Relaxed crystal structures

Sr3W2O7 (I4/mmm), relaxed in r2SCAN:
{"group": "I4/mmm", "cell": {"a": 3.965, "c": 20.748}, "sites": [["Sr", "2b", 0, 0, 0.5], ["Sr", "4e", 0, 0, 0.3133], ["W", "4e", 0, 0, 0.0974], ["O", "2a", 0, 0, 0], ["O", "8g", 0, 0.5, 0.0969], ["O", "4e", 0, 0, 0.1965]]}

Sr2HfTa3O7 (I4mm), relaxed in r2SCAN:
{"group": "I4mm", "cell": {"a": 4.178, "c": 20.821}, "sites": [["Sr", "2a", 0, 0, 0.313], ["Sr", "2a", 0, 0, 0.6857], ["Ta", "4b", 0, 0.5, 0.0042], ["Ta", "2a", 0, 0, 0.0992], ["Hf", "2a", 0, 0, 0.8979], ["O", "2a", 0, 0, 0.5008], ["O", "4b", 0, 0.5, 0.1064], ["O", "4b", 0, 0.5, 0.8993], ["O", "2a", 0, 0, 0.1988], ["O", "2a", 0, 0, 0.8001]]}

SrBiHfO4 (I4mm), relaxed in r2SCAN:
{"group": "I4mm", "cell": {"a": 4.028, "c": 13.262}, "sites": [["Sr", "2a", 0, 0, 0.642], ["Bi", "2a", 0, 0, 0.3284], ["Hf", "2a", 0, 0, -0.0083], ["O", "4b", 0, 0.5, 0.0193], ["O", "2a", 0, 0, 0.1708], ["O", "2a", 0, 0, 0.8374]]}

NaSrTaWO6 (P4mm), relaxed in r2SCAN:
{"group": "P4mm", "cell": {"a": 3.947, "c": 7.981}, "sites": [["Sr", "1a", 0, 0, 0], ["Na", "1a", 0, 0, 0.516], ["Ta", "1b", 0.5, 0.5, 0.2601], ["W", "1b", 0.5, 0.5, 0.7495], ["O", "1b", 0.5, 0.5, 0.0041], ["O", "1b", 0.5, 0.5, 0.501], ["O", "2c", 0.5, 0, 0.2458], ["O", "2c", 0.5, 0, 0.7535]]}

NaSrTiReO6 (P4mm), relaxed in r2SCAN:
{"group": "P4mm", "cell": {"a": 3.855, "c": 7.887}, "sites": [["Sr", "1a", 0, 0, 0], ["Na", "1a", 0, 0, 0.4499], ["Ti", "1b", 0.5, 0.5, 0.2407], ["Re", "1b", 0.5, 0.5, 0.7233], ["O", "1b", 0.5, 0.5, 0.9722], ["O", "1b", 0.5, 0.5, 0.4792], ["O", "2c", 0.5, 0, 0.2227], ["O", "2c", 0.5, 0, 0.7264]]}

NaSr2MgRe2O9 (P4/mmm), relaxed in r2SCAN:
{"group": "P4/mmm", "cell": {"a": 3.877, "c": 12.088}, "sites": [["Mg", "1a", 0, 0, 0], ["Re", "2g", 0, 0, 0.3407], ["Sr", "2h", 0.5, 0.5, 0.1351], ["Na", "1d", 0.5, 0.5, 0.5], ["O", "2f", 0, 0.5, 0], ["O", "2g", 0, 0, 0.188], ["O", "4i", 0, 0.5, 0.3438], ["O", "1b", 0, 0, 0.5]]}
